Relaxed structures from a DFT study of CH3Cl adsorbed on Mo/N-terminated β-Mo2N(001)

They can include metastable forms and reference structures, such as a clean host or a free molecule. Learned potentials proposed many of the starting structures, and made any amorphous part.

A slab (CClH3Mo72N36), relaxed in rev-vdW-DF2 with the first 72 atoms held:
113
Lattice="12.0037 0 0 -3.0009 9.0027 0 0 0 27.5" pbc="T T F"
Mo 1.511 1.5 6
Mo 7.512 1.5 6
Mo -1.49 4.501 6
Mo 4.511 4.501 6
Mo 1.51 7.502 6
Mo 7.512 7.502 6
N 0.01 0 6.094
N 6.012 0 6.094
N 3.011 3.001 6.094
N 9.013 3.001 6.094
N 0.01 6.002 6.094
N 6.012 6.002 6.094
Mo 4.511 1.5 6.189
Mo 10.513 1.5 6.189
Mo 1.511 4.501 6.189
Mo 7.512 4.501 6.189
Mo -1.49 7.502 6.189
Mo 4.511 7.502 6.189
Mo 3.011 0 7.997
Mo 9.013 0 7.997
Mo 0.01 3.001 7.997
Mo 6.012 3.001 7.997
Mo 3.011 6.002 7.997
Mo 9.013 6.002 7.997
N 1.511 1.5 8.091
N 7.512 1.5 8.091
N -1.49 4.501 8.091
N 4.511 4.501 8.091
N 1.51 7.502 8.091
N 7.512 7.502 8.091
Mo 0.01 0 8.185
Mo 6.012 0 8.185
Mo 3.011 3.001 8.185
Mo 9.013 3.001 8.185
Mo 0.01 6.002 8.185
Mo 6.012 6.002 8.185
Mo 4.511 1.5 9.993
Mo 10.513 1.5 9.993
Mo 1.511 4.501 9.993
Mo 7.512 4.501 9.993
Mo -1.49 7.502 9.993
Mo 4.511 7.502 9.993
N 3.011 0 10.088
N 9.013 0 10.088
N 0.01 3.001 10.088
N 6.012 3.001 10.088
N 3.011 6.002 10.088
N 9.013 6.002 10.088
Mo 1.511 1.5 10.182
Mo 7.512 1.5 10.182
Mo -1.49 4.501 10.182
Mo 4.511 4.501 10.182
Mo 1.51 7.502 10.182
Mo 7.512 7.502 10.182
Mo 0.01 0 11.99
Mo 6.012 0 11.99
Mo 3.011 3.001 11.99
Mo 9.013 3.001 11.99
Mo 0.01 6.002 11.99
Mo 6.012 6.002 11.99
N 4.511 1.5 12.084
N 10.513 1.5 12.084
N 1.511 4.501 12.084
N 7.512 4.501 12.084
N -1.49 7.502 12.084
N 4.511 7.502 12.084
Mo 3.011 0 12.178
Mo 9.013 0 12.178
Mo 0.01 3.001 12.178
Mo 6.012 3.001 12.178
Mo 3.011 6.002 12.178
Mo 9.013 6.002 12.178
N 3.012 3 14.033
N 0.01 0.001 14.062
N 6.01 0 14.063
Mo 1.523 1.514 14.146
N 9.013 3.001 14.062
Mo 4.499 4.488 14.146
N 0.012 6 14.064
N 6.012 6.001 14.062
Mo 7.51 1.5 14.161
Mo -1.484 4.497 14.164
Mo 1.513 7.5 14.164
Mo 7.513 7.502 14.167
Mo 4.509 1.504 14.274
Mo 10.518 1.505 14.263
Mo 1.511 4.498 14.273
Mo 7.505 4.496 14.262
Mo -1.486 7.508 14.265
Mo 4.509 7.498 14.264
Mo 9.011 0.004 15.978
Mo -0.003 2.993 15.981
Mo 6.026 3.01 15.979
Mo 3.018 6.012 15.98
Mo 9.016 5.997 15.977
Mo 0.002 8.989 15.977
Mo 6.013 0.002 16.058
Mo 2.998 3.013 16.105
Mo 9.008 3.002 16.059
Mo 0.005 6.007 16.06
Mo 6.029 6.021 16.06
Mo 8.995 8.982 16.06
N 1.498 1.484 16.275
N 7.513 1.498 16.328
N -1.491 4.5 16.328
N 4.528 4.512 16.275
N 1.513 7.502 16.331
N 7.512 7.501 16.341
Cl 2.804 3.203 18.642
H 3.614 1.022 19.19
H 4.933 2.258 19.173
C 3.914 2.028 19.502
H 3.778 2.187 20.577

A slab (CClH3Mo72N36), relaxed in rev-vdW-DF2 with the first 72 atoms held:
113
Lattice="12.0037 0 0 -3.0009 9.0027 0 0 0 27.5" pbc="T T F"
Mo 1.511 1.5 6
Mo 7.512 1.5 6
Mo -1.49 4.501 6
Mo 4.511 4.501 6
Mo 1.51 7.502 6
Mo 7.512 7.502 6
N 0.01 0 6.094
N 6.012 0 6.094
N 3.011 3.001 6.094
N 9.013 3.001 6.094
N 0.01 6.002 6.094
N 6.012 6.002 6.094
Mo 4.511 1.5 6.189
Mo 10.513 1.5 6.189
Mo 1.511 4.501 6.189
Mo 7.512 4.501 6.189
Mo -1.49 7.502 6.189
Mo 4.511 7.502 6.189
Mo 3.011 0 7.997
Mo 9.013 0 7.997
Mo 0.01 3.001 7.997
Mo 6.012 3.001 7.997
Mo 3.011 6.002 7.997
Mo 9.013 6.002 7.997
N 1.511 1.5 8.091
N 7.512 1.5 8.091
N -1.49 4.501 8.091
N 4.511 4.501 8.091
N 1.51 7.502 8.091
N 7.512 7.502 8.091
Mo 0.01 0 8.185
Mo 6.012 0 8.185
Mo 3.011 3.001 8.185
Mo 9.013 3.001 8.185
Mo 0.01 6.002 8.185
Mo 6.012 6.002 8.185
Mo 4.511 1.5 9.993
Mo 10.513 1.5 9.993
Mo 1.511 4.501 9.993
Mo 7.512 4.501 9.993
Mo -1.49 7.502 9.993
Mo 4.511 7.502 9.993
N 3.011 0 10.088
N 9.013 0 10.088
N 0.01 3.001 10.088
N 6.012 3.001 10.088
N 3.011 6.002 10.088
N 9.013 6.002 10.088
Mo 1.511 1.5 10.182
Mo 7.512 1.5 10.182
Mo -1.49 4.501 10.182
Mo 4.511 4.501 10.182
Mo 1.51 7.502 10.182
Mo 7.512 7.502 10.182
Mo 0.01 0 11.99
Mo 6.012 0 11.99
Mo 3.011 3.001 11.99
Mo 9.013 3.001 11.99
Mo 0.01 6.002 11.99
Mo 6.012 6.002 11.99
N 4.511 1.5 12.084
N 10.513 1.5 12.084
N 1.511 4.501 12.084
N 7.512 4.501 12.084
N -1.49 7.502 12.084
N 4.511 7.502 12.084
Mo 3.011 0 12.178
Mo 9.013 0 12.178
Mo 0.01 3.001 12.178
Mo 6.012 3.001 12.178
Mo 3.011 6.002 12.178
Mo 9.013 6.002 12.178
N 0.009 0.001 14.032
N 6.012 0 14.062
Mo 1.498 1.487 14.146
N 3.011 3 14.062
N 9.014 3.001 14.063
N 0.008 6.004 14.064
N 6.012 6.002 14.062
Mo 7.525 7.515 14.146
Mo 7.514 1.5 14.162
Mo -1.493 4.504 14.164
Mo 4.511 4.502 14.167
Mo 1.505 7.506 14.164
Mo 4.507 1.496 14.263
Mo 10.515 1.496 14.274
Mo 1.507 4.495 14.264
Mo 7.515 4.506 14.265
Mo -1.491 7.506 14.273
Mo 4.518 7.507 14.263
Mo 3.024 0.008 15.981
Mo 0.018 3.015 15.977
Mo 6.014 2.997 15.978
Mo 3.008 6.007 15.978
Mo 9.006 5.991 15.98
Mo 5.998 8.994 15.98
Mo 3.028 3.021 16.06
Mo 9.011 2.998 16.058
Mo 0.015 5.996 16.06
Mo 5.994 5.982 16.06
Mo -2.979 8.991 16.105
Mo 3.015 9.002 16.059
N 1.522 1.517 16.275
N 7.511 1.502 16.328
N -1.493 4.501 16.331
N 4.511 4.502 16.341
N 1.511 7.503 16.327
N 7.495 7.491 16.275
Cl -2.783 8.796 18.642
H 10.105 0.773 19.162
H -0.558 1.984 19.197
C 11.125 0.982 19.5
H 11.251 0.813 20.575

A slab (CClH3Mo72N36), relaxed in rev-vdW-DF2 with the first 72 atoms held:
113
Lattice="12.0037 0 0 -3.0009 9.0027 0 0 0 27.5" pbc="T T F"
Mo 1.511 1.5 6
Mo 7.512 1.5 6
Mo -1.49 4.501 6
Mo 4.511 4.501 6
Mo 1.51 7.502 6
Mo 7.512 7.502 6
N 0.01 0 6.094
N 6.012 0 6.094
N 3.011 3.001 6.094
N 9.013 3.001 6.094
N 0.01 6.002 6.094
N 6.012 6.002 6.094
Mo 4.511 1.5 6.189
Mo 10.513 1.5 6.189
Mo 1.511 4.501 6.189
Mo 7.512 4.501 6.189
Mo -1.49 7.502 6.189
Mo 4.511 7.502 6.189
Mo 3.011 0 7.997
Mo 9.013 0 7.997
Mo 0.01 3.001 7.997
Mo 6.012 3.001 7.997
Mo 3.011 6.002 7.997
Mo 9.013 6.002 7.997
N 1.511 1.5 8.091
N 7.512 1.5 8.091
N -1.49 4.501 8.091
N 4.511 4.501 8.091
N 1.51 7.502 8.091
N 7.512 7.502 8.091
Mo 0.01 0 8.185
Mo 6.012 0 8.185
Mo 3.011 3.001 8.185
Mo 9.013 3.001 8.185
Mo 0.01 6.002 8.185
Mo 6.012 6.002 8.185
Mo 4.511 1.5 9.993
Mo 10.513 1.5 9.993
Mo 1.511 4.501 9.993
Mo 7.512 4.501 9.993
Mo -1.49 7.502 9.993
Mo 4.511 7.502 9.993
N 3.011 0 10.088
N 9.013 0 10.088
N 0.01 3.001 10.088
N 6.012 3.001 10.088
N 3.011 6.002 10.088
N 9.013 6.002 10.088
Mo 1.511 1.5 10.182
Mo 7.512 1.5 10.182
Mo -1.49 4.501 10.182
Mo 4.511 4.501 10.182
Mo 1.51 7.502 10.182
Mo 7.512 7.502 10.182
Mo 0.01 0 11.99
Mo 6.012 0 11.99
Mo 3.011 3.001 11.99
Mo 9.013 3.001 11.99
Mo 0.01 6.002 11.99
Mo 6.012 6.002 11.99
N 4.511 1.5 12.084
N 10.513 1.5 12.084
N 1.511 4.501 12.084
N 7.512 4.501 12.084
N -1.49 7.502 12.084
N 4.511 7.502 12.084
Mo 3.011 0 12.178
Mo 9.013 0 12.178
Mo 0.01 3.001 12.178
Mo 6.012 3.001 12.178
Mo 3.011 6.002 12.178
Mo 9.013 6.002 12.178
N 6.012 6.001 14.032
N 0.01 0 14.062
N 3.01 3.002 14.062
N 9.011 3.002 14.063
Mo 4.524 4.514 14.146
N 0.01 6.002 14.062
Mo 7.499 7.489 14.146
N 3.013 9.001 14.064
Mo 1.511 1.5 14.167
Mo 7.515 1.498 14.164
Mo -1.492 4.501 14.161
Mo 1.517 7.498 14.164
Mo 4.515 1.507 14.265
Mo 10.511 1.496 14.265
Mo 1.515 4.506 14.263
Mo 7.51 4.505 14.274
Mo -1.497 7.497 14.262
Mo 4.512 7.499 14.273
Mo 9.02 0.012 15.979
Mo 0.008 3.005 15.978
Mo 6.004 2.988 15.978
Mo 2.999 5.994 15.981
Mo 9.028 6.011 15.979
Mo 0.013 8.998 15.977
Mo 0.028 0.019 16.06
Mo 6.007 0.005 16.06
Mo 2.993 2.981 16.06
Mo 9.014 3.004 16.058
Mo 0.005 6.003 16.059
Mo 6 6.016 16.105
N 1.511 1.5 16.341
N 7.515 1.5 16.331
N -1.489 4.5 16.328
N 4.5 4.484 16.275
N 1.51 7.501 16.327
N 7.529 7.514 16.275
Cl 5.806 6.212 18.641
H 6.834 4.118 19.157
H 8.015 5.485 19.192
C 7.021 5.142 19.497
H 6.852 5.264 20.572

A slab (CClH3Mo72N36), relaxed in rev-vdW-DF2 with the first 72 atoms held:
113
Lattice="12.0037 0 0 -3.0009 9.0027 0 0 0 27.5" pbc="T T F"
Mo 1.511 1.5 6
Mo 7.512 1.5 6
Mo -1.49 4.501 6
Mo 4.511 4.501 6
Mo 1.51 7.502 6
Mo 7.512 7.502 6
N 0.01 0 6.094
N 6.012 0 6.094
N 3.011 3.001 6.094
N 9.013 3.001 6.094
N 0.01 6.002 6.094
N 6.012 6.002 6.094
Mo 4.511 1.5 6.189
Mo 10.513 1.5 6.189
Mo 1.511 4.501 6.189
Mo 7.512 4.501 6.189
Mo -1.49 7.502 6.189
Mo 4.511 7.502 6.189
Mo 3.011 0 7.997
Mo 9.013 0 7.997
Mo 0.01 3.001 7.997
Mo 6.012 3.001 7.997
Mo 3.011 6.002 7.997
Mo 9.013 6.002 7.997
N 1.511 1.5 8.091
N 7.512 1.5 8.091
N -1.49 4.501 8.091
N 4.511 4.501 8.091
N 1.51 7.502 8.091
N 7.512 7.502 8.091
Mo 0.01 0 8.185
Mo 6.012 0 8.185
Mo 3.011 3.001 8.185
Mo 9.013 3.001 8.185
Mo 0.01 6.002 8.185
Mo 6.012 6.002 8.185
Mo 4.511 1.5 9.993
Mo 10.513 1.5 9.993
Mo 1.511 4.501 9.993
Mo 7.512 4.501 9.993
Mo -1.49 7.502 9.993
Mo 4.511 7.502 9.993
N 3.011 0 10.088
N 9.013 0 10.088
N 0.01 3.001 10.088
N 6.012 3.001 10.088
N 3.011 6.002 10.088
N 9.013 6.002 10.088
Mo 1.511 1.5 10.182
Mo 7.512 1.5 10.182
Mo -1.49 4.501 10.182
Mo 4.511 4.501 10.182
Mo 1.51 7.502 10.182
Mo 7.512 7.502 10.182
Mo 0.01 0 11.99
Mo 6.012 0 11.99
Mo 3.011 3.001 11.99
Mo 9.013 3.001 11.99
Mo 0.01 6.002 11.99
Mo 6.012 6.002 11.99
N 4.511 1.5 12.084
N 10.513 1.5 12.084
N 1.511 4.501 12.084
N 7.512 4.501 12.084
N -1.49 7.502 12.084
N 4.511 7.502 12.084
Mo 3.011 0 12.178
Mo 9.013 0 12.178
Mo 0.01 3.001 12.178
Mo 6.012 3.001 12.178
Mo 3.011 6.002 12.178
Mo 9.013 6.002 12.178
N 6.011 0.001 14.032
N 0.01 0 14.062
Mo 7.5 1.487 14.146
N 3.012 3 14.063
N 9.013 3 14.062
N 0.01 6.002 14.062
N 6.01 6.003 14.064
Mo 1.523 7.515 14.146
Mo 1.512 1.5 14.162
Mo -1.491 4.502 14.167
Mo 4.508 4.504 14.164
Mo 7.506 7.506 14.164
Mo 4.513 1.496 14.274
Mo 10.509 1.496 14.263
Mo 1.513 4.506 14.265
Mo 7.508 4.495 14.264
Mo -1.483 7.507 14.262
Mo 4.511 7.505 14.273
Mo 9.025 0.008 15.981
Mo 0.012 2.997 15.978
Mo 6.02 3.014 15.977
Mo 3.004 5.991 15.98
Mo 9.01 6.007 15.977
Mo -0.004 8.994 15.979
Mo 3.01 2.998 16.058
Mo 9.03 3.021 16.06
Mo -0.008 5.982 16.06
Mo 6.017 5.996 16.06
Mo -2.986 9.002 16.059
Mo 3.024 8.99 16.105
N 1.509 1.502 16.328
N 7.524 1.517 16.275
N -1.491 4.502 16.341
N 4.509 4.501 16.331
N 1.493 7.491 16.275
N 7.513 7.503 16.327
Cl 3.22 8.797 18.642
H 4.105 0.766 19.176
H 5.438 1.986 19.184
C 5.127 0.984 19.501
H 5.266 0.828 20.576

A slab (CClH3Mo72N36), relaxed in rev-vdW-DF2 with the first 72 atoms held:
113
Lattice="12.0037 0 0 -3.0009 9.0027 0 0 0 27.5" pbc="T T F"
Mo 1.511 1.5 6
Mo 7.512 1.5 6
Mo -1.49 4.501 6
Mo 4.511 4.501 6
Mo 1.51 7.502 6
Mo 7.512 7.502 6
N 0.01 0 6.094
N 6.012 0 6.094
N 3.011 3.001 6.094
N 9.013 3.001 6.094
N 0.01 6.002 6.094
N 6.012 6.002 6.094
Mo 4.511 1.5 6.189
Mo 10.513 1.5 6.189
Mo 1.511 4.501 6.189
Mo 7.512 4.501 6.189
Mo -1.49 7.502 6.189
Mo 4.511 7.502 6.189
Mo 3.011 0 7.997
Mo 9.013 0 7.997
Mo 0.01 3.001 7.997
Mo 6.012 3.001 7.997
Mo 3.011 6.002 7.997
Mo 9.013 6.002 7.997
N 1.511 1.5 8.091
N 7.512 1.5 8.091
N -1.49 4.501 8.091
N 4.511 4.501 8.091
N 1.51 7.502 8.091
N 7.512 7.502 8.091
Mo 0.01 0 8.185
Mo 6.012 0 8.185
Mo 3.011 3.001 8.185
Mo 9.013 3.001 8.185
Mo 0.01 6.002 8.185
Mo 6.012 6.002 8.185
Mo 4.511 1.5 9.993
Mo 10.513 1.5 9.993
Mo 1.511 4.501 9.993
Mo 7.512 4.501 9.993
Mo -1.49 7.502 9.993
Mo 4.511 7.502 9.993
N 3.011 0 10.088
N 9.013 0 10.088
N 0.01 3.001 10.088
N 6.012 3.001 10.088
N 3.011 6.002 10.088
N 9.013 6.002 10.088
Mo 1.511 1.5 10.182
Mo 7.512 1.5 10.182
Mo -1.49 4.501 10.182
Mo 4.511 4.501 10.182
Mo 1.51 7.502 10.182
Mo 7.512 7.502 10.182
Mo 0.01 0 11.99
Mo 6.012 0 11.99
Mo 3.011 3.001 11.99
Mo 9.013 3.001 11.99
Mo 0.01 6.002 11.99
Mo 6.012 6.002 11.99
N 4.511 1.5 12.084
N 10.513 1.5 12.084
N 1.511 4.501 12.084
N 7.512 4.501 12.084
N -1.49 7.502 12.084
N 4.511 7.502 12.084
Mo 3.011 0 12.178
Mo 9.013 0 12.178
Mo 0.01 3.001 12.178
Mo 6.012 3.001 12.178
Mo 3.011 6.002 12.178
Mo 9.013 6.002 12.178
N 0.01 -0.001 14.032
N 6.012 0 14.062
Mo 1.497 1.488 14.146
N 3.011 3.001 14.062
N 9.015 2.999 14.064
N 0.008 6.003 14.062
N 6.011 6.002 14.062
Mo 7.525 7.515 14.145
Mo 7.518 1.496 14.164
Mo -1.488 4.499 14.164
Mo 4.512 4.501 14.167
Mo 1.508 7.502 14.161
Mo 4.504 1.495 14.262
Mo 10.514 1.497 14.273
Mo 1.508 4.497 14.265
Mo 7.516 4.507 14.265
Mo -1.493 7.506 14.274
Mo 4.516 7.507 14.263
Mo 3.025 0.009 15.979
Mo 0.017 3.012 15.98
Mo 6.014 2.996 15.977
Mo 3.009 6.005 15.978
Mo 9.005 5.989 15.977
Mo 6 8.995 15.981
Mo -0.002 0.012 16.105
Mo 6.007 0.001 16.059
Mo 3.029 3.02 16.061
Mo 9.008 3.006 16.06
Mo 0.011 6.004 16.058
Mo 5.994 5.981 16.06
N 1.527 1.512 16.275
N 7.511 1.5 16.327
N -1.488 4.501 16.331
N 4.511 4.501 16.341
N 1.511 7.5 16.328
N 7.501 7.485 16.274
Cl 11.811 0.201 18.643
H -2.216 7.084 19.157
H -1.002 8.422 19.187
C -2.003 8.104 19.495
H -2.166 8.229 20.571
